Relaxed structures from a DFT study of interstitial O near the interface of amorphous Al2O3 on amorphous InGa3Zn2O8

They can include metastable forms and reference structures, such as a clean host or a free molecule. Learned potentials proposed many of the starting structures, and made any amorphous part.

A periodic cell (Al52Ga30In10O159Zn20, charge +1, net moment 1 μB), relaxed in r2SCAN:
271
Lattice="11 0 0 0 11 0 0 0 25.3497" pbc="T T T"
O 7.866 9.33 0.243
In 2.459 3.92 0.348
O 0.317 9.99 0.264
Zn 7.357 0.212 0.645
Zn 3.611 0.777 0.666
O 5.671 7.147 0.75
O 8.247 5.604 0.811
Ga 5.584 5.195 0.952
Ga 3.519 7.348 0.964
Ga 9.606 9.161 0.984
O 5.81 3.168 1.149
O 3.705 5.461 1.09
O 1.625 7.876 1.239
In 0.206 6.356 1.506
Zn 10.868 3.015 1.609
O 8.934 3.155 1.589
O 0.292 1.126 1.671
O 2.982 2.372 1.669
O 3.358 10.205 1.718
Zn 1.5 9.89 1.843
O 9.027 5.747 1.877
O 8.966 10.622 2.144
O 6.229 0.376 2.21
O 0.753 4.507 2.431
O 9.979 7.967 2.458
Ga 6.047 2.135 2.617
O 4.023 7.868 2.722
O 6.011 5.439 2.807
Ga 10.298 0.486 3.101
Zn 8.45 4.011 3.236
Ga 5.698 7.24 3.229
O 7.288 8.087 3.181
Ga 2.837 2.078 3.447
Ga 3.901 9.918 3.433
In 7.282 10.107 3.523
O 0.491 10.03 3.595
O 1.027 6.782 3.827
Zn 8.629 6.957 3.84
O 7.337 2.531 3.869
O 4.668 2.578 3.861
Zn 4.772 4.597 3.944
Ga 10.976 8.287 3.999
O 2.949 0.42 4.134
Ga 1.306 4.821 4.149
O 10.048 1.89 4.279
Zn 2.917 7.156 4.261
O 5.423 9.845 4.451
O 1.792 2.964 4.632
O 8.688 5.256 4.62
O 3.12 5.238 4.715
O 2.939 8.957 4.974
O 8.658 10.739 4.967
O 5.123 7.238 5.085
Ga 8.339 1.603 5.159
Zn 1.7 10.502 5.178
O 9.884 7.963 5.442
Ga 5.425 2.466 5.594
O 5.876 4.255 5.676
Zn 10.723 2.909 5.854
O 0.531 4.715 5.865
Ga 4.592 8.864 5.949
O 6.649 1.192 6.053
Zn 4.775 5.9 6.373
O 8.791 2.839 6.529
In 7.745 4.891 6.504
In 2.426 3.844 6.604
Zn 10.708 6.33 6.607
O 0.548 10.256 6.649
In 9.14 9.594 6.687
O 4.016 2.415 6.781
O 4.498 10.463 6.985
O 7.091 9.203 7.199
Ga 6.281 10.835 7.279
O 1.366 7.052 7.377
O 0.941 2.43 7.469
O 9.207 5.802 7.6
O 6.257 6.097 7.638
Zn 1.455 0.545 7.831
O 3.657 5.099 7.755
O 4.187 8.072 7.767
Ga 0.887 8.725 7.754
O 8.948 0.229 8.117
O 10.127 8.729 8.38
Ga 4.465 1.911 8.486
In 8.058 2.149 8.472
O 6.142 1.125 8.671
Zn 2.893 6.722 8.688
Ga 3.849 9.81 8.678
O 7.126 4.008 8.779
In 6.172 7.863 8.79
O 3.159 0.751 8.941
Ga 5.405 4.856 8.89
O 1.998 9.598 8.871
Ga 0.367 2.741 9.242
Zn 8.828 5.083 9.329
O 9.628 3.201 9.543
O 4.55 3.301 9.684
O 5.445 9.682 9.666
O 0.266 0.887 9.758
O 1.641 3.958 9.798
Ga 9.607 10.943 9.842
Ga 9.507 7.877 9.87
O 4.855 6.305 9.961
O 7.776 7.336 9.983
Zn 1.937 0.086 10.42
O 10.048 6.228 10.453
Zn 6.288 0.202 10.563
O 8.193 0.987 10.575
O 2.081 6.968 10.564
Ga 3.104 3.348 10.824
O 9.839 9.445 10.951
In 0.79 5.415 11.164
O 3.003 9.802 11.317
O 2.467 1.775 11.554
In 9.142 2.561 11.681
Zn 7.889 6.316 11.736
Ga 4.474 6.356 11.769
Ga 2.211 8.286 11.884
O 5.314 1.01 12.043
O 10.994 3.527 11.965
O 3.52 4.688 12.036
O 8.193 4.434 12.108
O 6.111 6.88 12.412
Zn 3.699 0.128 12.556
O 10.305 1.071 12.819
Ga 1.09 1.548 12.821
Ga 9.878 9.085 12.818
O 3.505 7.457 12.96
O 8.521 7.831 12.957
O 0.652 8.317 12.986
O 0.653 5.629 13.277
Ga 6.18 1.85 13.392
O 1.973 0.051 13.503
Ga 6.759 8.229 13.534
O 8.028 2.099 13.613
O 5.982 3.663 13.642
Al 0.071 4.045 13.688
Zn 4.102 4.124 13.761
Al 7.817 4.079 13.811
O 6.571 10.025 13.758
O 1.296 2.844 14.073
Al 0.723 7.045 14.266
O 9.727 10.011 14.403
Ga 9.451 0.927 14.582
O 9.55 4.017 14.573
O 7.508 5.589 14.774
Al 3.761 7.486 14.811
O 4.223 5.691 15.005
O 5.524 1.346 15.101
O 5.789 7.6 15.079
O 3.384 9.29 15.071
Al 2.014 10.455 15.144
O 2.11 6.781 15.261
O 10.349 7.264 15.308
Al 6.491 10.83 15.298
O 3.307 3.417 15.496
Al 5.894 5.772 15.616
Al 8.792 6.473 15.716
Al 1.467 2.496 15.846
O 8.089 0.342 15.901
O 10.558 1.889 15.883
Al 2.568 5.116 15.874
Al 9.967 8.979 15.904
O 2.306 0.941 16.033
O 0.685 9.639 16.043
O 0.863 4.267 16.115
O 8.294 8.203 16.067
Al 4.813 2.681 16.155
Al 9.88 3.564 16.387
O 5.858 4.104 16.468
O 5.766 9.796 16.501
Al 6.62 8.204 16.717
Al 4.098 9.355 16.715
O 8.165 2.844 16.924
O 9.048 5.167 16.916
O 4.111 7.641 16.986
O 6.749 6.357 17.163
Al 7.391 4.389 17.343
Al 8.055 1.189 17.467
O 4.372 1.91 17.638
O 2.704 5.302 17.613
O 2.931 10.171 17.629
O 1.613 2.514 17.804
Al 1.177 9.595 17.784
Al 2.741 0.996 17.912
Al 2.956 6.976 18.137
O 10.275 9.088 18.148
O 10.367 3.445 18.24
Al 1.259 4.333 18.233
O 1.48 7.929 18.24
O 6.623 0.593 18.323
O 6.947 8.532 18.439
O 9.438 0.794 18.5
O 0.968 0.187 18.606
Al 0.001 1.79 18.571
O 0.196 5.709 18.618
Al 7.341 6.832 18.906
Al 9.552 5.032 18.998
Al 10.836 7.414 18.983
O 7.608 4.72 19.073
O 9.074 6.835 19.114
Al 5.197 1.507 19.175
Al 6.474 10.04 19.367
Al 9.541 10.225 19.363
O 4.828 9.321 19.64
O 3.484 0.883 19.655
O 3.574 6.8 19.758
O 1.969 4.237 20.011
O 6.051 6.409 20.043
O 6.016 2.871 20.088
O 8.043 10.028 20.244
O 0.533 1.879 20.291
Al 6.208 4.668 20.45
Al 1.069 0.129 20.492
O 5.785 0.412 20.612
Al 5 7.795 20.614
O 2.178 9.709 20.587
O 0.263 7.463 20.713
Al 3.862 10.416 20.677
O 9.836 4.714 20.774
Al 3.035 5.471 20.755
O 10.517 10.308 20.8
Al 1.414 3.044 21.211
O 4.463 4.586 21.344
Al 6.586 1.776 21.426
Al 1.828 8.125 21.542
Al 0.2 5.797 21.586
O 6.354 8.482 21.626
O 8.288 2.198 21.903
O 1.967 6.261 21.9
O 3.704 8.224 21.867
Al 7.716 9.46 21.896
Al 8.832 3.957 22.02
O 7.253 4.805 21.955
O 2.799 2.399 22.153
O 1.117 0.348 22.293
O 0.645 4.045 22.4
O 4.005 10.898 22.502
Al 4.195 3.37 22.601
Al 10.735 10.137 22.604
O 5.681 2.412 22.81
O 9.214 8.994 22.751
O 7.188 10.981 22.877
Al 2.582 0.834 23.025
O 10.246 6.048 23.061
O 0.913 8.795 23.07
Al 8.49 1.199 23.399
Al 6.662 5.725 23.362
O 5.102 6.373 23.429
Al 4.306 7.888 23.455
Al 5.459 10.737 23.528
Al 9.43 7.452 23.65
O 10.034 0.466 23.839
O 9.269 3.792 23.787
Al 10.995 4.333 23.994
O 7.712 7.035 23.997
O 5.485 9.088 24.161
O 4.034 3.42 24.366
O 2.988 8.009 24.621
O 2.16 0.725 24.699
Al 5.689 2.601 24.705
O 6.6 4.452 24.668
O 7.615 1.863 24.818
Al 1.161 8.431 24.82
O 5.24 0.827 24.912
O 0.47 2.794 25.009
Al 6.7 8.12 25.043
O 0.935 5.314 25.145
Al 0.423 0.897 25.163
O 10.345 7.752 25.152
Ga 8.229 3.649 25.335

A periodic cell (Al52Ga30In10O159Zn20, charge +1, net moment 1 μB), relaxed in r2SCAN:
271
Lattice="11 0 0 0 11 0 0 0 25.3497" pbc="T T T"
O 7.892 9.321 0.247
O 9.076 5.347 0.336
O 0.305 10.027 0.268
In 2.411 3.911 0.352
Zn 7.434 0.208 0.686
Zn 3.583 0.805 0.679
Ga 5.541 5.112 0.901
O 5.969 7.042 0.903
Ga 3.34 7.333 1.01
Ga 9.613 9.155 1.018
O 5.717 3.108 1.131
O 3.702 5.485 1.086
O 1.558 7.92 1.272
In 0.158 6.367 1.499
O 8.779 3.102 1.637
O 8.989 5.731 1.61
O 0.255 1.133 1.699
O 2.933 2.388 1.681
Zn 10.73 3.01 1.71
O 3.338 10.217 1.713
Zn 1.471 10.021 1.852
O 6.234 0.366 2.2
O 8.956 10.623 2.153
O 0.653 4.529 2.448
O 9.983 7.963 2.494
Ga 6.022 2.118 2.615
O 4.085 7.857 2.64
O 6.098 5.302 2.768
Ga 5.807 7.184 2.931
Ga 10.272 0.476 3.147
Zn 8.122 4.213 3.111
O 7.322 8.1 3.263
Ga 3.905 9.941 3.42
Ga 2.818 2.106 3.462
In 7.272 10.122 3.548
O 0.494 10.053 3.615
O 1.113 6.801 3.826
O 4.647 2.588 3.857
O 7.27 2.575 3.892
Zn 4.804 4.625 3.971
Ga 0.054 8.285 3.983
O 2.942 0.439 4.121
Ga 1.286 4.853 4.142
Zn 8.667 7.096 4.08
Zn 3.034 7.135 4.237
O 10.054 1.908 4.279
O 5.417 9.895 4.452
O 1.745 2.973 4.632
O 8.633 5.307 4.574
O 3.12 5.197 4.692
O 2.952 8.965 4.919
O 8.684 10.777 4.949
O 5.091 7.218 4.987
Ga 8.345 1.664 5.128
Zn 1.726 10.509 5.187
O 9.945 8.003 5.449
Ga 5.449 2.476 5.568
O 5.879 4.269 5.691
Zn 10.744 2.931 5.833
O 0.538 4.747 5.869
Ga 4.613 8.849 5.898
O 6.676 1.208 6.054
Zn 4.806 5.957 6.367
O 8.8 2.876 6.52
In 7.762 4.904 6.479
In 2.452 3.866 6.574
Zn 10.749 6.337 6.669
In 9.18 9.651 6.685
O 0.585 10.271 6.668
O 4.028 2.417 6.755
O 4.507 10.454 6.955
O 7.13 9.225 7.183
Ga 6.284 10.842 7.255
O 1.395 7.066 7.407
O 0.954 2.461 7.463
O 9.205 5.832 7.591
O 6.286 6.113 7.63
O 3.687 5.112 7.735
O 4.217 8.066 7.727
Zn 1.474 0.585 7.821
Ga 0.91 8.74 7.777
O 8.986 0.261 8.116
O 10.142 8.741 8.374
Ga 4.471 1.921 8.463
In 8.06 2.163 8.453
Ga 3.867 9.806 8.642
O 6.146 1.127 8.658
Zn 2.928 6.726 8.699
O 7.131 4.019 8.786
In 6.196 7.878 8.771
O 3.167 0.753 8.917
Ga 5.411 4.865 8.871
O 2.035 9.574 8.904
Ga 0.373 2.756 9.235
Zn 8.829 5.093 9.316
O 9.632 3.211 9.534
O 5.45 9.685 9.647
O 4.551 3.306 9.669
O 0.288 0.899 9.755
O 1.648 3.967 9.801
Ga 9.623 10.965 9.847
O 4.854 6.315 9.945
Ga 9.515 7.886 9.86
O 7.784 7.349 9.983
Zn 1.964 0.084 10.41
O 10.061 6.236 10.435
Zn 6.283 0.214 10.549
O 8.195 0.995 10.569
O 2.106 6.966 10.581
Ga 3.114 3.349 10.818
O 9.847 9.454 10.943
In 0.796 5.421 11.162
O 3.012 9.811 11.345
O 2.475 1.779 11.555
In 9.137 2.572 11.672
Zn 7.881 6.322 11.729
Ga 4.463 6.363 11.756
Ga 2.216 8.295 11.894
O 5.317 1.013 12.041
O 10.991 3.53 11.96
O 3.529 4.687 12.032
O 8.192 4.442 12.113
O 6.102 6.881 12.404
Zn 3.697 0.142 12.572
O 10.3 1.079 12.811
Ga 1.086 1.555 12.814
Ga 9.873 9.085 12.804
O 8.513 7.837 12.95
O 3.503 7.452 12.969
O 0.648 8.318 12.988
O 0.65 5.628 13.275
Ga 6.178 1.854 13.392
O 1.963 0.062 13.512
Ga 6.748 8.227 13.53
O 8.026 2.103 13.614
O 5.979 3.666 13.649
Al 0.061 4.046 13.682
Zn 4.098 4.131 13.762
Al 7.814 4.083 13.813
O 6.558 10.021 13.763
O 1.283 2.846 14.077
Al 0.718 7.042 14.264
O 9.717 10.015 14.387
Ga 9.442 0.933 14.574
O 9.545 4.025 14.578
O 7.5 5.59 14.78
Al 3.751 7.481 14.815
O 4.216 5.687 15.017
O 5.518 1.346 15.099
O 5.782 7.598 15.082
O 3.362 9.285 15.074
Al 1.992 10.452 15.148
O 2.099 6.774 15.266
O 10.337 7.262 15.298
Al 6.481 10.829 15.301
O 3.298 3.414 15.497
Al 5.888 5.769 15.624
Al 8.785 6.467 15.723
Al 1.452 2.492 15.85
O 8.083 0.336 15.904
O 10.545 1.888 15.881
Al 2.559 5.11 15.883
Al 9.951 8.978 15.874
O 2.286 0.935 16.042
O 0.854 4.262 16.13
O 8.288 8.202 16.072
O 0.66 9.638 16.053
Al 4.804 2.679 16.154
Al 9.875 3.562 16.394
O 5.851 4.1 16.478
O 5.751 9.797 16.505
Al 6.609 8.204 16.718
Al 4.082 9.353 16.713
O 8.158 2.84 16.929
O 9.04 5.164 16.925
O 4.104 7.64 16.992
O 6.742 6.356 17.171
Al 7.383 4.382 17.354
Al 8.053 1.183 17.471
O 4.356 1.899 17.631
O 2.697 5.299 17.623
O 2.916 10.161 17.637
O 1.6 2.508 17.814
Al 1.155 9.585 17.797
Al 2.721 0.987 17.914
Al 2.95 6.974 18.145
Al 1.252 4.328 18.245
O 10.275 9.081 18.194
O 6.617 0.596 18.331
O 10.355 3.438 18.25
O 1.472 7.921 18.251
O 6.939 8.534 18.439
O 9.428 0.786 18.515
O 0.964 0.182 18.62
Al 10.993 1.786 18.592
O 0.188 5.702 18.636
Al 7.333 6.835 18.91
Al 9.544 5.024 19.011
Al 10.829 7.409 19.007
O 7.598 4.706 19.086
O 9.063 6.824 19.132
Al 5.175 1.51 19.168
Al 6.466 10.043 19.364
Al 9.528 10.219 19.389
O 3.466 0.881 19.655
O 4.833 9.31 19.677
O 3.566 6.8 19.768
O 1.965 4.23 20.027
O 5.966 2.88 20.093
O 6.046 6.411 20.051
O 0.531 1.876 20.309
O 8.022 10.008 20.264
Al 1.075 0.12 20.505
Al 6.194 4.673 20.462
O 5.753 0.412 20.611
Al 4.992 7.786 20.643
O 2.192 9.696 20.613
O 0.253 7.45 20.738
Al 3.87 10.432 20.686
O 9.833 4.691 20.787
Al 3.021 5.474 20.765
O 10.513 10.315 20.816
Al 1.409 3.04 21.237
Al 6.534 1.779 21.425
O 4.459 4.624 21.385
Al 0.199 5.774 21.606
Al 1.827 8.114 21.566
O 6.339 8.44 21.69
O 8.243 2.152 21.859
O 1.958 6.253 21.916
O 3.708 8.159 21.917
Al 7.703 9.431 21.916
Al 8.806 3.903 21.991
O 7.238 4.789 21.972
O 2.81 2.39 22.158
O 1.125 0.344 22.303
O 0.662 4.044 22.436
O 4.001 10.866 22.523
Al 4.179 3.391 22.622
Al 10.731 10.145 22.616
O 5.664 2.428 22.82
O 9.217 8.984 22.753
O 7.161 10.938 22.894
Al 2.586 0.831 23.041
O 10.252 6.025 23.09
O 0.91 8.802 23.082
Al 8.466 1.175 23.371
Al 6.688 5.701 23.406
Al 4.303 7.851 23.512
O 5.132 6.353 23.616
Al 5.446 10.679 23.566
O 9.266 3.686 23.717
Al 9.45 7.449 23.658
O 10.019 0.475 23.829
Al 10.953 4.375 24.016
O 7.744 7.017 24.004
O 5.476 9.041 24.244
O 4.022 3.443 24.383
O 2.125 0.791 24.709
Al 5.655 2.556 24.706
O 6.636 4.433 24.72
O 2.961 8.005 24.655
O 7.583 1.808 24.801
Al 1.132 8.47 24.838
O 5.178 0.808 24.898
O 0.386 2.838 25.08
O 0.978 5.348 25.142
Al 6.747 8.087 25.067
Al 0.386 0.947 25.178
O 10.358 7.786 25.154
Ga 8.25 3.553 25.301

A periodic cell (Al52Ga30In10O159Zn20), relaxed in r2SCAN:
271
Lattice="11 0 0 0 11 0 0 0 25.3497" pbc="T T T"
Ga 8.235 3.565 0.053
O 7.884 9.333 0.213
In 2.554 3.956 0.323
O 0.317 9.946 0.262
Zn 7.42 0.224 0.69
Zn 3.607 0.761 0.666
O 5.673 7.161 0.735
Ga 9.608 9.153 0.946
Ga 3.525 7.312 0.989
Ga 5.734 5.241 1.064
O 3.781 5.445 1.105
O 5.835 3.189 1.162
O 1.593 7.791 1.22
O 7.794 5.001 1.29
O 8.769 6.086 1.365
In 0.063 6.312 1.384
O 9.15 2.894 1.522
Zn 0.059 2.949 1.606
O 0.405 1.041 1.697
O 2.975 2.386 1.661
O 3.312 10.216 1.747
Zn 1.47 9.804 1.874
O 8.957 10.62 2.127
O 6.206 0.373 2.205
O 0.648 4.562 2.437
O 9.957 7.96 2.418
Ga 6.006 2.132 2.621
O 3.943 7.888 2.763
O 5.866 5.559 2.955
Ga 10.294 0.484 3.075
Zn 8.535 3.874 3.057
Zn 8.47 6.729 3.232
O 7.207 8.117 3.22
Ga 2.789 2.085 3.439
Ga 5.597 7.331 3.391
Ga 3.843 9.942 3.464
In 7.246 10.123 3.538
O 0.423 9.98 3.599
O 7.327 2.519 3.838
O 4.629 2.586 3.869
O 0.961 6.798 3.9
Zn 4.65 4.601 3.964
Ga 10.835 8.244 4.031
O 2.886 0.443 4.158
Ga 1.215 4.876 4.154
O 10.047 1.851 4.299
Zn 2.822 7.196 4.316
O 8.721 5.244 4.372
O 5.373 9.847 4.465
O 1.742 3.009 4.594
O 3.042 5.272 4.772
O 2.888 8.995 5.029
O 8.61 10.746 4.975
Ga 8.315 1.616 5.147
O 5.048 7.291 5.2
Zn 1.6 10.502 5.154
Ga 5.401 2.483 5.597
O 10.027 8.063 5.642
O 5.864 4.269 5.677
Zn 10.715 2.905 5.843
O 0.484 4.728 5.891
O 6.621 1.208 6.048
Ga 4.525 8.916 6.008
In 7.786 4.966 6.265
Zn 4.781 5.892 6.423
O 8.747 2.898 6.491
In 2.402 3.901 6.593
Zn 10.713 6.376 6.62
In 9.124 9.645 6.708
O 0.541 10.339 6.699
O 3.985 2.447 6.779
O 4.49 10.5 7.038
O 7.088 9.232 7.238
Ga 6.283 10.867 7.305
O 0.942 2.458 7.459
O 9.153 5.804 7.51
O 1.323 7.089 7.48
O 6.291 6.068 7.653
Zn 1.522 0.595 7.81
O 3.636 5.12 7.783
O 4.179 8.101 7.825
Ga 0.848 8.784 7.767
O 8.909 0.307 8.087
Ga 4.45 1.941 8.484
In 8.043 2.228 8.463
O 10.111 8.892 8.492
O 6.135 1.174 8.674
Zn 2.882 6.746 8.714
Ga 3.852 9.827 8.741
In 6.177 7.869 8.784
Ga 5.433 4.867 8.934
O 1.999 9.614 8.89
O 3.156 0.779 8.971
O 7.117 4.02 9.011
Ga 0.358 2.752 9.227
Zn 8.77 5.142 9.261
O 9.634 3.241 9.526
O 4.524 3.32 9.689
O 5.467 9.703 9.693
O 0.248 0.905 9.763
O 1.63 3.965 9.806
Ga 9.607 10.931 9.79
Ga 9.504 7.921 9.924
O 4.861 6.327 9.974
O 7.778 7.346 9.992
Zn 1.896 0.077 10.415
O 10.056 6.241 10.385
Zn 6.318 0.232 10.559
O 8.209 0.989 10.567
O 2.09 6.964 10.603
Ga 3.089 3.357 10.829
O 9.819 9.48 11.005
In 0.764 5.421 11.153
O 2.998 9.812 11.313
O 2.468 1.777 11.562
In 9.145 2.567 11.657
Zn 7.881 6.301 11.732
Ga 4.471 6.362 11.776
Ga 2.216 8.297 11.903
O 5.327 1.022 12.044
O 10.999 3.523 11.966
O 3.526 4.69 12.046
O 8.229 4.443 12.137
O 6.115 6.867 12.426
Zn 3.697 0.16 12.526
O 10.308 1.079 12.836
Ga 1.09 1.55 12.825
Ga 9.877 9.096 12.852
O 3.519 7.47 12.971
O 8.536 7.818 12.969
O 0.659 8.326 13.007
O 0.633 5.637 13.274
Ga 6.194 1.853 13.394
O 1.984 0.054 13.502
Ga 6.773 8.22 13.538
O 8.038 2.102 13.616
O 5.996 3.666 13.652
Al 0.073 4.043 13.681
Zn 4.117 4.122 13.76
Al 7.837 4.071 13.823
O 6.592 10.016 13.759
O 1.303 2.85 14.077
Al 0.729 7.045 14.274
O 9.742 10.009 14.441
Ga 9.464 0.926 14.589
O 9.567 4.007 14.588
O 7.526 5.583 14.782
Al 3.774 7.482 14.817
O 4.237 5.686 15.009
O 5.534 1.34 15.1
O 5.802 7.594 15.084
O 3.405 9.285 15.076
Al 2.038 10.453 15.138
O 2.123 6.769 15.257
O 10.369 7.26 15.334
Al 6.503 10.824 15.296
O 3.323 3.411 15.495
Al 5.91 5.766 15.615
Al 8.807 6.47 15.723
Al 1.484 2.492 15.846
O 8.095 0.348 15.898
O 10.577 1.882 15.895
Al 2.586 5.11 15.877
Al 9.991 8.974 15.949
O 2.329 0.939 16.03
O 0.72 9.629 16.037
O 0.887 4.261 16.127
O 8.307 8.196 16.071
Al 4.829 2.676 16.153
Al 9.894 3.557 16.393
O 5.872 4.098 16.467
O 5.785 9.786 16.5
Al 6.638 8.195 16.721
Al 4.119 9.347 16.72
O 8.176 2.841 16.928
O 9.062 5.161 16.918
O 4.121 7.633 16.992
O 6.762 6.349 17.164
Al 7.403 4.388 17.341
Al 8.062 1.184 17.467
O 4.393 1.909 17.638
O 2.725 5.293 17.617
O 2.956 10.171 17.628
O 1.633 2.503 17.804
Al 1.21 9.589 17.772
Al 2.766 0.993 17.911
Al 2.969 6.966 18.145
O 10.278 9.079 18.101
O 10.385 3.433 18.232
Al 1.27 4.324 18.225
O 1.494 7.924 18.231
O 6.636 0.575 18.313
O 6.961 8.518 18.442
O 9.452 0.782 18.485
O 0.98 0.172 18.593
Al 0.015 1.776 18.554
O 0.206 5.702 18.588
Al 7.353 6.817 18.914
Al 9.567 5.022 18.992
Al 10.854 7.399 18.971
O 7.625 4.723 19.067
O 9.091 6.831 19.113
Al 5.224 1.496 19.175
Al 9.556 10.211 19.342
Al 6.482 10.022 19.376
O 3.506 0.875 19.648
O 4.83 9.301 19.627
O 3.565 6.79 19.774
O 1.964 4.228 20.011
O 6.047 6.39 20.031
O 6.061 2.851 20.079
O 8.064 10.033 20.23
O 0.537 1.855 20.275
Al 1.079 0.107 20.481
Al 6.236 4.651 20.451
O 5.807 0.394 20.597
Al 5.009 7.78 20.62
O 2.195 9.695 20.572
O 9.868 4.682 20.746
O 0.298 7.443 20.692
Al 3.879 10.404 20.669
Al 3.041 5.45 20.766
O 10.535 10.269 20.777
Al 1.407 3.021 21.198
O 4.473 4.547 21.321
Al 6.635 1.749 21.424
Al 1.849 8.107 21.535
Al 0.199 5.78 21.585
O 6.376 8.488 21.581
O 8.322 2.219 21.928
O 7.287 4.817 21.936
O 1.968 6.231 21.917
O 3.713 8.217 21.871
Al 7.728 9.466 21.883
O 2.791 2.366 22.131
Al 8.88 4.004 22.066
O 1.119 0.328 22.277
O 0.624 4.002 22.396
O 4.021 10.884 22.485
Al 4.207 3.316 22.562
Al 10.744 10.107 22.592
O 9.213 8.975 22.736
O 5.676 2.349 22.776
O 7.204 10.991 22.845
Al 2.589 0.8 23.013
O 10.146 6.023 22.973
O 0.938 8.778 23.054
Al 8.516 1.194 23.407
Al 6.653 5.673 23.375
O 5.113 6.375 23.37
Al 4.324 7.888 23.464
Al 5.472 10.763 23.53
Al 9.395 7.42 23.627
O 10.05 0.428 23.837
O 9.297 3.76 23.851
Al 0.044 4.153 24.026
O 7.702 6.987 24.031
O 5.513 9.097 24.138
O 4.027 3.382 24.318
O 6.586 4.329 24.549
O 3.011 8.001 24.64
O 2.185 0.616 24.682
Al 5.703 2.628 24.684
O 7.616 1.81 24.824
Al 1.18 8.403 24.808
O 5.221 0.849 24.908
O 0.561 2.684 24.988
Al 6.712 8.117 25.04
O 0.941 5.235 25.105
O 10.367 7.739 25.088
Al 0.464 0.82 25.17
